Relaxed crystal structures

EuAg2Si2 (I4/mmm), relaxed in PBE:
{"group": "I4/mmm", "cell": {"a": 4.298, "c": 10.619}, "sites": [["Eu", "2a", 0, 0, 0], ["Ag", "4d", 0, 0.5, 0.25], ["Si", "4e", 0, 0, 0.3908]]}

EuNi2As2 (I4/mmm), relaxed in PBE:
{"group": "I4/mmm", "cell": {"a": 4.113, "c": 10.129}, "sites": [["Eu", "2a", 0, 0, 0], ["Ni", "4d", 0, 0.5, 0.25], ["As", "4e", 0, 0, 0.3664]]}

EuCo2As2 (I4/mmm), relaxed in PBE:
{"group": "I4/mmm", "cell": {"a": 4.011, "c": 10.565}, "sites": [["Eu", "2a", 0, 0, 0], ["Co", "4d", 0, 0.5, 0.25], ["As", "4e", 0, 0, 0.3627]]}

EuAu2Si2 (I4/mmm), relaxed in PBE:
{"group": "I4/mmm", "cell": {"a": 4.382, "c": 10.165}, "sites": [["Eu", "2a", 0, 0, 0], ["Au", "4d", 0, 0.5, 0.25], ["Si", "4e", 0, 0, 0.3847]]}

EuAu2Al2 (I4/mmm), relaxed in PBE:
{"group": "I4/mmm", "cell": {"a": 4.303, "c": 11.439}, "sites": [["Eu", "2a", 0, 0, 0], ["Al", "4d", 0, 0.5, 0.25], ["Au", "4e", 0, 0, 0.3768]]}

EuV2As2 (I4/mmm), relaxed in PBE:
{"group": "I4/mmm", "cell": {"a": 3.817, "c": 12.981}, "sites": [["Eu", "2a", 0, 0, 0], ["V", "4d", 0, 0.5, 0.25], ["As", "4e", 0, 0, 0.375]]}

EuTi2As2 (I4/mmm), relaxed in PBE:
{"group": "I4/mmm", "cell": {"a": 4.038, "c": 12.646}, "sites": [["Eu", "2a", 0, 0, 0], ["Ti", "4d", 0, 0.5, 0.25], ["As", "4e", 0, 0, 0.3784]]}

EuNi2Ge2 (I4/mmm), relaxed in PBE:
{"group": "I4/mmm", "cell": {"a": 4.139, "c": 10.045}, "sites": [["Eu", "2a", 0, 0, 0], ["Ni", "4d", 0, 0.5, 0.25], ["Ge", "4e", 0, 0, 0.3662]]}

EuSc2Ge2 (I4/mmm), relaxed in PBE:
{"group": "I4/mmm", "cell": {"a": 4.456, "c": 11.961}, "sites": [["Eu", "2a", 0, 0, 0], ["Sc", "4d", 0, 0.5, 0.25], ["Ge", "4e", 0, 0, 0.39]]}

EuNi2As2 (P4/nmm), relaxed in PBE:
{"group": "P4/nmm", "origin": 2, "cell": {"a": 4.205, "c": 9.558}, "sites": [["Eu", "2c", 0.25, 0.25, 0.2497], ["Ni", "2a", 0.75, 0.25, 0], ["As", "2c", 0.25, 0.25, 0.8697], ["As", "2b", 0.75, 0.25, 0.5], ["Ni", "2c", 0.25, 0.25, 0.6197]]}
